Relaxed crystal structures

Ag2TeI6 (P-31m), relaxed in r2SCAN+D4:
{"group": "P-31m", "cell": {"a": 7.409, "c": 6.955}, "sites": [["Ag", "2c", "1/3", "2/3", 0], ["Te", "1a", 0, 0, 0], ["I", "6k", 0.326, 0, 0.2491]]}

Ge2TeI2 (P-3m1), relaxed in r2SCAN+D4:
{"group": "P-3m1", "cell": {"a": 4.22, "c": 10.461}, "sites": [["Te", "1a", 0, 0, 0], ["Ge", "2d", "1/3", "2/3", 0.1635], ["I", "2d", "2/3", "1/3", 0.3326]]}

Zn3Te2I2 (P-4m2), relaxed in r2SCAN+D4:
{"group": "P-4m2", "cell": {"a": 4.261, "c": 12.366}, "sites": [["Zn", "1a", 0, 0, 0], ["Te", "2g", 0, 0.5, 0.1243], ["Zn", "2f", 0.5, 0.5, 0.2475], ["I", "2g", 0, 0.5, 0.6251]]}

Zn3Te2I2 (Pmn21), relaxed in r2SCAN+D4:
{"group": "Pmn2_1", "cell": {"a": 4.295, "b": 17.289, "c": 6.056}, "sites": [["Zn", "2a", 0, 0.0624, -0.0057], ["Te", "2a", 0, 0.9373, 0.7456], ["Zn", "2a", 0, 0.8144, 0], ["Te", "2a", 0, 0.1878, 0.7494], ["Zn", "2a", 0, 0.3188, 0.9733], ["I", "2a", 0, 0.6843, 0.7592], ["I", "2a", 0, 0.4369, 0.7478]]}

Zn3Te2I2 (Pmc21), relaxed in r2SCAN+D4:
{"group": "Pmc2_1", "cell": {"a": 4.25, "b": 15.041, "c": 7.062}, "sites": [["Zn", "2a", 0, 0.0819, 0.5], ["Te", "2a", 0, 0.0827, 0.8732], ["Zn", "2b", 0.5, 0.1663, -0.0009], ["Te", "2b", 0.5, 0.1657, 0.3735], ["Zn", "2b", 0.5, 0.3264, 0.5148], ["I", "2b", 0.5, 0.3325, 0.8855], ["I", "2a", 0, 0.4144, 0.3908]]}

AgAuTe (C222), relaxed in r2SCAN+rVV10:
{"group": "C222", "cell": {"a": 7.763, "b": 7.998, "c": 4.898}, "sites": [["Ag", "4e", 0.1825, 0, 0], ["Au", "4g", 0, 0.3136, 0], ["Te", "4k", 0.25, 0.25, 0.3663]]}

AgGeTeI (Pmn21), relaxed in r2SCAN+D4:
{"group": "Pmn2_1", "cell": {"a": 4.228, "b": 13.367, "c": 4.384}, "sites": [["Ag", "2a", 0, 0.0041, 0.5], ["I", "2a", 0, 0.1449, 0.0021], ["Ge", "2a", 0, 0.4101, 0.1016], ["Te", "2a", 0, 0.6124, 1.0253]]}

ScTeI (P21/m), relaxed in r2SCAN+D4:
{"group": "P2_1/m", "cell": {"a": 7.183, "b": 4.12, "c": 6.874, "beta": 90.19}, "sites": [["Sc", "2e", 0.7744, 0.25, 0.992], ["Te", "2e", 0.0832, 0.25, 0.2504], ["I", "2e", 0.4182, 0.25, 0.7578]]}

ScTeI (F-43m), relaxed in r2SCAN+D4:
{"group": "F-43m", "cell": {"a": 11.78}, "sites": [["Sc", "16e", 0.1154, 0.1154, 0.1154], ["Te", "16e", 0.8746, 0.8746, 0.8746], ["I", "16e", 0.3718, 0.3718, 0.3718]]}
